Relaxed structures from a DFT study of B on S's site in free-standing monolayer 2H-WS2

They can include metastable forms and reference structures, such as a clean host or a free molecule. Learned potentials proposed many of the starting structures, and made any amorphous part.

A slab (BS161W81, net moment 1 μB), relaxed in r2SCAN+rVV10:
243
Lattice="28.5298 0 0 -14.2649 24.7075 0 0 0 19" pbc="T T F"
S 0.002 1.831 7.915
S 3.204 1.823 7.908
S 25.326 1.821 7.916
S -1.597 4.643 7.882
S 1.597 4.609 7.908
S 23.759 4.584 7.947
S -3.183 7.348 7.948
S 0.003 7.351 7.943
S -11.078 21.022 7.948
S 14.265 21.029 7.947
S -12.628 23.749 7.882
S -9.483 23.78 7.943
S 12.655 23.768 7.916
S 6.357 1.83 7.961
S 9.518 1.83 7.982
S 12.682 1.83 7.99
S 15.847 1.83 7.99
S 19.011 1.829 7.981
S 22.172 1.829 7.96
S 4.761 4.579 7.961
S 7.929 4.577 7.98
S 11.096 4.576 7.99
S 14.262 4.576 7.992
S 17.428 4.576 7.986
S 20.593 4.577 7.972
S 3.178 7.336 7.961
S 6.343 7.324 7.98
S 9.511 7.321 7.99
S 12.678 7.32 7.993
S 15.845 7.32 7.99
S 19.013 7.323 7.981
S 22.179 7.329 7.966
S -4.761 10.079 7.972
S -1.587 10.085 7.963
S 1.589 10.081 7.969
S 4.759 10.073 7.982
S 7.926 10.067 7.99
S 11.093 10.065 7.993
S 14.262 10.064 7.992
S 17.43 10.066 7.987
S 20.599 10.07 7.979
S -6.342 12.815 7.98
S -3.17 12.82 7.977
S 0.002 12.822 7.979
S 3.173 12.818 7.984
S 6.341 12.813 7.99
S 9.509 12.809 7.992
S 12.677 12.807 7.99
S 15.847 12.807 7.987
S 19.018 12.81 7.983
S 14.262 15.549 7.982
S 17.436 15.55 7.979
S -7.922 15.553 7.98
S -4.752 15.558 7.982
S -1.582 15.562 7.984
S 1.588 15.561 7.988
S 4.756 15.558 7.99
S 7.923 15.554 7.99
S 11.092 15.551 7.986
S -9.501 18.29 7.969
S -6.332 18.297 7.977
S -3.164 18.302 7.984
S 0.003 18.304 7.989
S 3.171 18.303 7.99
S 6.338 18.3 7.988
S 9.505 18.295 7.981
S 12.675 18.291 7.972
S 15.852 18.288 7.966
S -7.91 21.037 7.963
S -4.745 21.044 7.979
S -1.58 21.047 7.988
S 1.586 21.047 7.99
S 4.752 21.046 7.987
S 7.918 21.041 7.977
S 11.085 21.032 7.96
S -6.325 23.788 7.97
S -3.163 23.792 7.984
S 0.002 23.792 7.99
S 3.167 23.792 7.988
S 6.331 23.79 7.977
S 9.49 23.781 7.955
W -1.622 2.817 9.438
W 1.622 2.768 9.447
W -14.222 24.64 9.438
W 6.347 -0.002 9.521
W 9.513 -0.002 9.542
W 19.02 0.001 9.546
W 22.188 0.003 9.528
W 4.755 2.734 9.509
W 7.925 2.743 9.538
W 17.434 2.746 9.549
W 20.602 2.746 9.535
W 23.77 2.746 9.504
W -3.174 5.506 9.493
W -0.015 5.499 9.478
W 3.161 5.496 9.509
W 6.336 5.488 9.535
W 9.508 5.489 9.55
W 19.017 5.492 9.543
W 22.187 5.495 9.523
W -4.76 8.244 9.525
W -1.589 8.247 9.513
W 1.587 8.243 9.52
W 4.753 8.237 9.538
W 7.922 8.235 9.55
W 17.433 8.236 9.549
W 20.602 8.238 9.539
W -6.342 10.985 9.54
W -3.172 10.986 9.535
W -0.001 10.986 9.533
W 3.17 10.985 9.542
W 19.018 10.981 9.546
W -7.925 13.726 9.544
W -4.755 13.728 9.543
W -1.585 13.73 9.543
W 1.586 13.729 9.547
W 14.264 13.724 9.549
W 17.434 13.725 9.546
W -9.508 16.468 9.54
W -6.338 16.471 9.543
W -3.168 16.473 9.547
W 9.51 16.47 9.549
W 12.68 16.469 9.543
W 15.85 16.468 9.539
W -11.09 19.209 9.525
W -7.921 19.214 9.532
W -4.752 19.216 9.543
W 7.926 19.216 9.546
W 11.094 19.214 9.535
W 14.267 19.212 9.523
W -12.668 21.951 9.493
W -9.502 21.954 9.513
W -6.336 21.959 9.534
W -3.167 21.962 9.547
W 6.34 21.962 9.544
W 9.511 21.96 9.528
W 12.678 21.957 9.503
W -11.096 24.69 9.479
W 11.085 24.701 9.495
W 12.681 0 9.552
W 15.85 0 9.553
W 11.095 2.745 9.551
W 14.264 2.745 9.554
W 12.678 5.49 9.555
W 15.848 5.491 9.553
W 11.093 8.235 9.555
W 14.263 8.235 9.555
W 6.339 10.981 9.551
W 9.508 10.98 9.555
W 12.678 10.98 9.555
W 15.848 10.98 9.552
W 4.755 13.728 9.552
W 7.925 13.726 9.554
W 11.094 13.725 9.553
W 0.001 16.473 9.55
W 3.171 16.473 9.553
W 6.341 16.472 9.553
W -1.583 19.217 9.55
W 1.587 19.218 9.553
W 4.756 19.218 9.552
W 0.002 21.963 9.553
W 3.171 21.963 9.552
B -0.078 1.785 10.396
S 3.129 1.815 11.039
S 25.396 1.84 11.04
S 1.552 4.548 11.039
S 12.707 23.819 11.04
S 6.328 1.824 11.087
S 9.505 1.827 11.107
S 12.678 1.829 11.115
S 15.852 1.831 11.115
S 19.025 1.832 11.107
S 22.203 1.836 11.087
S -1.576 4.575 11.051
S 4.736 4.565 11.078
S 7.915 4.571 11.104
S 11.09 4.574 11.115
S 14.264 4.575 11.117
S 17.438 4.577 11.111
S 20.612 4.577 11.096
S 23.784 4.578 11.068
S -3.168 7.321 11.074
S -0.005 7.312 11.064
S 3.159 7.314 11.087
S 6.331 7.314 11.104
S 9.504 7.318 11.114
S 12.678 7.32 11.118
S 15.851 7.321 11.115
S 19.023 7.321 11.106
S 22.194 7.32 11.092
S -4.754 10.066 11.097
S -1.586 10.063 11.09
S 1.58 10.063 11.095
S 4.75 10.063 11.107
S 7.921 10.063 11.115
S 11.093 10.065 11.118
S 14.265 10.066 11.117
S 17.436 10.066 11.112
S 20.606 10.065 11.105
S -6.34 12.811 11.106
S -3.17 12.81 11.103
S -0.001 12.809 11.104
S 3.168 12.81 11.11
S 6.339 12.81 11.115
S 9.509 12.811 11.117
S 12.68 12.812 11.115
S 15.85 12.812 11.112
S 19.02 12.812 11.109
S -7.925 15.557 11.106
S -4.755 15.557 11.107
S -1.585 15.556 11.11
S 1.585 15.556 11.113
S 4.756 15.557 11.116
S 7.927 15.558 11.115
S 11.097 15.559 11.111
S 14.266 15.559 11.107
S 17.435 15.558 11.105
S -9.509 18.303 11.095
S -6.341 18.303 11.103
S -3.171 18.302 11.11
S 0 18.302 11.114
S 3.172 18.303 11.116
S 6.344 18.304 11.113
S 9.515 18.306 11.107
S 12.685 18.307 11.096
S 15.851 18.305 11.092
S -11.094 21.049 11.074
S -7.928 21.048 11.09
S -4.757 21.047 11.104
S -1.585 21.047 11.113
S 1.587 21.048 11.116
S 4.76 21.05 11.112
S 7.933 21.052 11.102
S 11.106 21.056 11.087
S 14.272 21.054 11.068
S -12.676 23.8 11.051
S -9.52 23.792 11.064
S -6.345 23.79 11.095
S -3.172 23.791 11.11
S 0.001 23.793 11.116
S 3.174 23.794 11.113
S 6.348 23.797 11.102
S 9.521 23.799 11.08

A slab (BS71W36, charge -1), relaxed in rev-vdW-DF2:
108
Lattice="19.0394 0 0 -9.5197 16.4886 0 0 0 19" pbc="T T F"
S 0.001 1.831 7.882
S 3.215 1.815 7.902
S 15.826 1.815 7.901
S -1.592 4.624 7.901
S 1.592 4.625 7.902
S 14.274 4.583 7.95
S 0 7.354 7.94
S -7.898 15.546 7.904
S 7.898 15.545 7.902
S -4.738 15.56 7.941
S 4.738 15.56 7.94
S 6.362 1.829 7.952
S 9.52 1.831 7.966
S 12.678 1.829 7.951
S 4.764 4.583 7.951
S 7.935 4.58 7.966
S 11.104 4.58 7.966
S -3.178 7.343 7.951
S 3.178 7.343 7.952
S 6.348 7.33 7.966
S 9.52 7.328 7.971
S 12.691 7.331 7.966
S -4.759 10.077 7.966
S -1.587 10.085 7.96
S 1.587 10.085 7.959
S 4.759 10.077 7.965
S 7.932 10.074 7.966
S 11.107 10.075 7.966
S -6.336 12.813 7.953
S -3.166 12.82 7.96
S 0 12.825 7.963
S 3.166 12.82 7.96
S 6.336 12.813 7.952
S 9.52 12.819 7.951
S -1.58 15.568 7.96
S 1.579 15.569 7.96
W 1.616 2.765 9.446
W 17.425 2.764 9.445
W 9.52 16.456 9.447
W 4.761 2.737 9.511
W 7.933 2.745 9.539
W 11.107 2.745 9.538
W 14.279 2.737 9.509
W -3.164 5.502 9.509
W -0.001 5.508 9.493
W 3.164 5.503 9.51
W 6.344 5.495 9.535
W 9.52 5.495 9.543
W 12.695 5.495 9.535
W -4.757 8.245 9.538
W 4.757 8.245 9.539
W 7.932 8.245 9.544
W 11.108 8.245 9.543
W -1.587 8.25 9.528
W 1.587 8.251 9.528
W -6.345 10.994 9.539
W -3.171 10.994 9.539
W 0 10.994 9.538
W 3.171 10.994 9.539
W 6.344 10.994 9.539
W 9.519 10.995 9.536
W -7.923 13.746 9.511
W -4.755 13.737 9.529
W -1.585 13.74 9.539
W 1.585 13.74 9.538
W 4.755 13.737 9.528
W 7.923 13.745 9.51
W -6.336 16.483 9.494
W -3.168 16.486 9.528
W 0 16.486 9.539
W 3.168 16.486 9.527
W 6.337 16.484 9.493
B 0.001 1.832 10.462
S 3.134 1.827 11.064
S 6.335 1.829 11.105
S 9.52 1.83 11.114
S 12.706 1.829 11.103
S 15.906 1.827 11.063
S -1.563 4.548 11.063
S 1.562 4.549 11.063
S 4.742 4.571 11.091
S 7.928 4.578 11.114
S 11.112 4.578 11.114
S 14.297 4.57 11.09
S -3.164 7.319 11.103
S 0 7.319 11.091
S 3.164 7.32 11.104
S 6.341 7.325 11.114
S 9.52 7.328 11.118
S 12.698 7.325 11.114
S -4.758 10.077 11.115
S -1.585 10.074 11.112
S 1.585 10.074 11.112
S 4.758 10.077 11.114
S 7.933 10.082 11.114
S 11.105 10.083 11.115
S -6.35 12.836 11.104
S -3.175 12.827 11.113
S 0 12.824 11.115
S 3.175 12.827 11.112
S 6.35 12.836 11.104
S 9.519 12.845 11.091
S -7.948 15.61 11.064
S -4.768 15.577 11.092
S -1.589 15.572 11.113
S 1.59 15.573 11.112
S 4.768 15.577 11.091
S 7.948 15.609 11.064

A slab (BS161W81, charge -1), relaxed in r2SCAN+rVV10:
243
Lattice="28.5298 0 0 -14.2649 24.7075 0 0 0 19" pbc="T T F"
S 0 1.83 7.88
S 3.215 1.813 7.895
S 25.315 1.813 7.895
S -1.592 4.623 7.895
S 1.593 4.623 7.895
S 4.763 4.58 7.949
S 23.767 4.58 7.949
S 0 7.352 7.94
S 14.265 21.038 7.949
S -12.642 23.762 7.895
S -9.483 23.777 7.94
S 9.483 23.777 7.941
S 12.642 23.762 7.895
S 6.361 1.826 7.953
S 9.519 1.828 7.98
S 12.683 1.829 7.991
S 15.847 1.829 7.991
S 19.011 1.828 7.98
S 22.169 1.826 7.954
S 7.932 4.576 7.974
S 11.098 4.575 7.989
S 14.265 4.575 7.993
S 17.431 4.575 7.989
S 20.598 4.576 7.974
S -3.177 7.341 7.954
S 3.177 7.341 7.953
S 6.344 7.327 7.974
S 9.513 7.322 7.988
S 12.681 7.321 7.994
S 15.849 7.321 7.994
S 19.017 7.322 7.988
S 22.186 7.326 7.974
S -4.758 10.075 7.98
S -1.587 10.084 7.97
S 1.587 10.084 7.97
S 4.758 10.075 7.98
S 7.927 10.069 7.989
S 11.096 10.067 7.994
S 14.265 10.066 7.996
S 17.434 10.067 7.994
S 20.603 10.069 7.989
S -6.34 12.814 7.991
S -3.171 12.819 7.987
S 0 12.822 7.984
S 3.171 12.819 7.987
S 6.34 12.814 7.991
S 9.51 12.811 7.993
S 12.68 12.81 7.994
S 15.85 12.81 7.994
S 19.02 12.811 7.993
S -7.922 15.555 7.991
S -4.753 15.558 7.992
S -1.584 15.56 7.991
S 1.584 15.56 7.991
S 4.753 15.558 7.992
S 7.923 15.555 7.991
S 11.093 15.554 7.989
S 14.265 15.553 7.988
S 17.437 15.554 7.989
S -9.503 18.295 7.98
S -6.334 18.297 7.987
S -3.166 18.301 7.991
S 0 18.302 7.993
S 3.167 18.301 7.992
S 6.334 18.297 7.987
S 9.503 18.295 7.98
S 12.677 18.295 7.974
S 15.853 18.295 7.974
S -11.081 21.031 7.954
S -7.911 21.037 7.97
S -4.746 21.042 7.984
S -1.582 21.045 7.991
S 1.582 21.045 7.991
S 4.746 21.042 7.985
S 7.911 21.037 7.97
S 11.081 21.031 7.954
S -6.324 23.786 7.97
S -3.163 23.789 7.987
S 0 23.79 7.992
S 3.163 23.789 7.987
S 6.324 23.786 7.97
W 1.617 2.764 9.424
W 26.913 2.764 9.424
W 14.265 24.67 9.424
W 4.757 2.734 9.494
W 7.926 2.742 9.533
W 11.095 2.744 9.55
W 17.434 2.744 9.55
W 20.604 2.742 9.533
W 23.773 2.734 9.494
W -3.161 5.498 9.494
W 0 5.502 9.475
W 3.161 5.498 9.494
W 6.337 5.489 9.526
W 9.508 5.489 9.546
W 19.022 5.489 9.546
W 22.193 5.489 9.526
W -4.753 8.238 9.533
W -1.585 8.244 9.518
W 1.585 8.244 9.518
W 4.753 8.238 9.533
W 7.923 8.235 9.546
W 20.607 8.235 9.546
W -6.339 10.982 9.55
W -3.169 10.985 9.543
W 0 10.986 9.539
W 3.169 10.985 9.543
W 6.339 10.982 9.55
W -9.508 16.472 9.55
W 9.508 16.472 9.55
W 12.679 16.474 9.546
W 15.85 16.474 9.546
W -11.092 19.218 9.533
W -7.921 19.216 9.543
W 7.921 19.216 9.543
W 11.092 19.218 9.533
W 14.265 19.22 9.526
W -12.669 21.967 9.494
W -9.503 21.958 9.518
W -6.335 21.96 9.538
W 6.336 21.96 9.539
W 9.503 21.958 9.518
W 12.669 21.967 9.494
W -11.085 24.702 9.475
W -7.918 24.704 9.518
W -4.752 24.705 9.542
W 4.752 24.705 9.543
W 7.918 24.704 9.518
W 11.085 24.702 9.475
W 12.681 -0.001 9.553
W 15.849 -0.001 9.553
W 14.265 2.744 9.555
W 12.679 5.49 9.555
W 15.85 5.49 9.555
W 11.094 8.235 9.555
W 14.265 8.235 9.558
W 17.436 8.235 9.555
W 9.509 10.981 9.555
W 12.68 10.981 9.558
W 15.85 10.981 9.558
W 19.021 10.981 9.555
W -7.924 13.727 9.555
W -4.754 13.728 9.553
W -1.585 13.729 9.551
W 1.585 13.729 9.551
W 4.754 13.728 9.553
W 7.924 13.727 9.555
W 11.094 13.727 9.555
W 14.265 13.728 9.555
W 17.435 13.727 9.555
W -6.338 16.472 9.553
W -3.169 16.472 9.555
W 0 16.473 9.556
W 3.169 16.472 9.555
W 6.338 16.472 9.553
W -4.752 19.216 9.551
W -1.584 19.216 9.556
W 1.584 19.216 9.556
W 4.753 19.216 9.551
W -3.168 21.961 9.551
W 0 21.961 9.555
W 3.168 21.961 9.551
B 0 1.83 10.421
S 3.129 1.826 11.032
S 25.401 1.826 11.032
S -1.561 4.542 11.032
S 1.561 4.542 11.032
S -12.697 23.83 11.032
S 12.697 23.83 11.032
S 6.324 1.827 11.08
S 9.503 1.828 11.104
S 12.678 1.829 11.115
S 15.852 1.829 11.115
S 19.027 1.829 11.104
S 22.206 1.827 11.08
S 4.734 4.564 11.064
S 7.913 4.571 11.097
S 11.089 4.574 11.113
S 14.265 4.574 11.117
S 17.44 4.574 11.113
S 20.617 4.571 11.097
S 23.795 4.564 11.064
S -3.159 7.308 11.08
S 0 7.308 11.065
S 3.159 7.308 11.08
S 6.33 7.312 11.097
S 9.504 7.317 11.111
S 12.678 7.319 11.118
S 15.852 7.319 11.118
S 19.026 7.317 11.111
S 22.2 7.312 11.097
S -4.75 10.06 11.104
S -1.582 10.06 11.096
S 1.582 10.06 11.096
S 4.75 10.06 11.104
S 7.921 10.062 11.113
S 11.093 10.065 11.118
S 14.265 10.066 11.12
S 17.437 10.065 11.118
S 20.609 10.062 11.113
S -6.338 12.81 11.115
S -3.168 12.809 11.112
S 0 12.808 11.11
S 3.168 12.809 11.112
S 6.338 12.81 11.115
S 9.509 12.812 11.117
S 12.68 12.814 11.118
S 15.85 12.814 11.118
S 19.021 12.812 11.117
S -7.925 15.559 11.115
S -4.755 15.557 11.117
S -1.585 15.556 11.117
S 1.585 15.556 11.117
S 4.755 15.557 11.117
S 7.925 15.559 11.115
S 11.096 15.562 11.113
S 14.265 15.564 11.111
S 17.434 15.562 11.113
S -9.512 18.309 11.104
S -6.341 18.305 11.112
S -3.171 18.302 11.117
S 0 18.302 11.119
S 3.171 18.302 11.117
S 6.341 18.305 11.112
S 9.512 18.309 11.105
S 12.682 18.315 11.097
S 15.848 18.315 11.097
S -4.758 21.049 11.11
S -1.586 21.047 11.117
S 1.586 21.047 11.117
S 4.758 21.049 11.11
S -11.1 21.063 11.08
S -7.929 21.053 11.096
S 7.929 21.053 11.097
S 11.1 21.063 11.08
S 14.265 21.071 11.064
S -9.521 23.799 11.065
S -6.347 23.793 11.096
S -3.173 23.792 11.112
S 0 23.792 11.117
S 3.173 23.792 11.112
S 6.347 23.793 11.097
S 9.521 23.799 11.065
